Relaxed surfaces of Ni4PtPdIr2O16 (Cmm2)

Miller indices refer to the conventional cell with roughly a = 6.2 Å, b = 6.4 Å, c = 12.2 Å. A slab's termination, or an adsorbate's site, needn't be the most stable one. Unless it was free, the lattice is the bulk crystal's, which may come from another functional.

A (010) slab (8 Ir, 16 Ni, 64 O, 4 Pd and 4 Pt atoms, net moment 25.7 μB), relaxed in r2SCAN:
96
Lattice="6.2073 0 0 0 12.1742 0 0 0 26.4485" pbc="T T F"
O 0 1.552 7.14
O 0 7.54 7.135
O 0 10.655 7.115
O 0 4.589 7.179
O 1.978 9.131 8.211
O 4.229 9.131 8.211
Pt 0 12.14 8.35
O 1.948 12.152 8.335
O 4.259 12.152 8.335
Ir 0 3.032 8.362
O 1.89 3.045 8.364
O 4.318 3.045 8.364
Ir 0 6.122 8.369
O 1.899 6.112 8.39
O 4.308 6.112 8.39
Pd 0 9.128 8.357
Ni 3.104 1.505 8.51
Ni 3.104 4.579 8.528
Ni 3.104 7.651 8.508
Ni 3.104 10.625 8.464
O 0 1.523 9.601
O 0 4.577 9.604
O 0 7.596 9.626
O 0 10.641 9.616
O 3.104 1.534 10.424
O 3.104 4.574 10.443
O 3.104 7.597 10.416
O 3.104 10.64 10.388
Ni 0 1.51 11.575
O 1.245 3.044 11.605
O 4.962 3.044 11.605
Ni 0 4.568 11.578
O 1.242 6.096 11.609
O 4.965 6.096 11.609
Ni 0 7.621 11.582
O 1.16 9.141 11.608
O 5.047 9.141 11.608
Ni 0 10.639 11.578
O 1.182 12.147 11.607
Pt 3.104 12.142 11.648
O 5.025 12.147 11.607
Ir 3.104 3.035 11.669
Ir 3.104 6.117 11.67
Pd 3.104 9.141 11.655
O 3.104 1.531 12.897
O 3.104 4.572 12.902
O 3.104 7.59 12.913
O 3.104 10.649 12.905
O 0 4.572 13.547
O 0 7.59 13.535
O 0 10.649 13.544
O 0 1.531 13.551
Ir 0 3.035 14.779
O 1.859 3.044 14.844
O 4.348 3.044 14.844
Ir 0 6.117 14.778
O 1.861 6.096 14.84
O 4.346 6.096 14.84
Pd 0 9.141 14.794
O 1.944 9.141 14.841
O 4.264 9.141 14.841
Pt 0 12.142 14.8
O 1.921 12.147 14.842
O 4.286 12.147 14.842
Ni 3.104 1.51 14.874
Ni 3.104 4.568 14.87
Ni 3.104 7.621 14.867
Ni 3.104 10.639 14.87
O 0 1.534 16.025
O 0 4.574 16.006
O 0 7.597 16.032
O 0 10.64 16.06
O 3.104 1.523 16.848
O 3.104 4.577 16.845
O 3.104 7.596 16.822
O 3.104 10.641 16.833
Ni 0 1.505 17.939
Ni 0 4.579 17.92
Ni 0 7.651 17.941
Ni 0 10.625 17.984
O 1.214 3.045 18.084
Ir 3.104 3.032 18.087
O 4.993 3.045 18.084
O 1.204 6.112 18.059
Ir 3.104 6.122 18.08
O 5.003 6.112 18.059
Pd 3.104 9.128 18.092
Pt 3.104 12.14 18.099
O 1.155 12.152 18.114
O 5.052 12.152 18.114
O 1.126 9.131 18.238
O 5.082 9.131 18.238
O 3.104 1.552 19.309
O 3.104 4.589 19.269
O 3.104 7.54 19.313
O 3.104 10.655 19.334
